Relaxed crystal structures

PbMnCl6 (R-3m), relaxed in r2SCAN+rVV10:
{"group": "R-3m", "cell": {"a": 9.754, "c": 7.364}, "sites": [["Pb", "3a", 0, 0, 0], ["Mn", "3b", 0, 0, 0.5], ["Cl", "18h", 0.1087, 0.8913, 0.6798]]}

Na2PbCl4 (I4/mmm), relaxed in r2SCAN+rVV10:
{"group": "I4/mmm", "cell": {"a": 5.681, "c": 11.415}, "sites": [["Pb", "2a", 0, 0, 0], ["Na", "4d", 0, 0.5, 0.25], ["Cl", "4c", 0, 0.5, 0], ["Cl", "4e", 0, 0, 0.2511]]}

Na3PbCl6 (P21/c), relaxed in r2SCAN+rVV10:
{"group": "P2_1/n", "cell": {"a": 6.746, "b": 7.281, "c": 10.102, "beta": 91.42}, "sites": [["Pb", "2a", 0, 0, 0], ["Na", "2d", 0, 0, 0.5], ["Na", "4e", 0.9656, 0.5912, 0.26], ["Cl", "4e", 0.1539, 0.9321, 0.2464], ["Cl", "4e", 0.6731, 0.8194, 0.0708], ["Cl", "4e", 0.1719, 0.6862, 0.9177]]}

Li2PbCl4 (I4/mmm), relaxed in r2SCAN+rVV10:
{"group": "I4/mmm", "cell": {"a": 5.567, "c": 10.631}, "sites": [["Pb", "2a", 0, 0, 0], ["Li", "4d", 0, 0.5, 0.25], ["Cl", "4c", 0, 0.5, 0], ["Cl", "4e", 0, 0, 0.2659]]}

Na2PbCl4 (P4/mmm), relaxed in r2SCAN+rVV10:
{"group": "P4/mmm", "cell": {"a": 5.623, "c": 5.839}, "sites": [["Pb", "1a", 0, 0, 0], ["Na", "2e", 0, 0.5, 0.5], ["Cl", "2f", 0, 0.5, 0], ["Cl", "1b", 0, 0, 0.5], ["Cl", "1d", 0.5, 0.5, 0.5]]}

Rb2PbCl4 (I4/mmm), relaxed in r2SCAN+rVV10:
{"group": "I4/mmm", "cell": {"a": 5.571, "c": 16.501}, "sites": [["Pb", "2a", 0, 0, 0], ["Rb", "4e", 0, 0, 0.3626], ["Cl", "4c", 0, 0.5, 0], ["Cl", "4e", 0, 0, 0.1717]]}

RbPbCl3 (R3c), relaxed in r2SCAN+rVV10:
{"group": "R3c", "cell": {"a": 7.911, "c": 18.5}, "sites": [["Pb", "6a", 0, 0, 0.002], ["Rb", "6a", 0, 0, 0.2688], ["Cl", "18b", 0.418, 0.0236, 0.2422]]}

PbMg2Cl6 (P-31m), relaxed in r2SCAN+rVV10:
{"group": "P-31m", "cell": {"a": 6.658, "c": 5.96}, "sites": [["Pb", "1a", 0, 0, 0], ["Mg", "2c", "1/3", "2/3", 0], ["Cl", "6k", 0.3735, 0, 0.2376]]}

Na2PbCl4 (I4/mmm), relaxed in r2SCAN:
{"group": "I4/mmm", "cell": {"a": 5.718, "c": 11.6}, "sites": [["Pb", "2a", 0, 0, 0], ["Na", "4d", 0, 0.5, 0.25], ["Cl", "4c", 0, 0.5, 0], ["Cl", "4e", 0, 0, 0.2475]]}
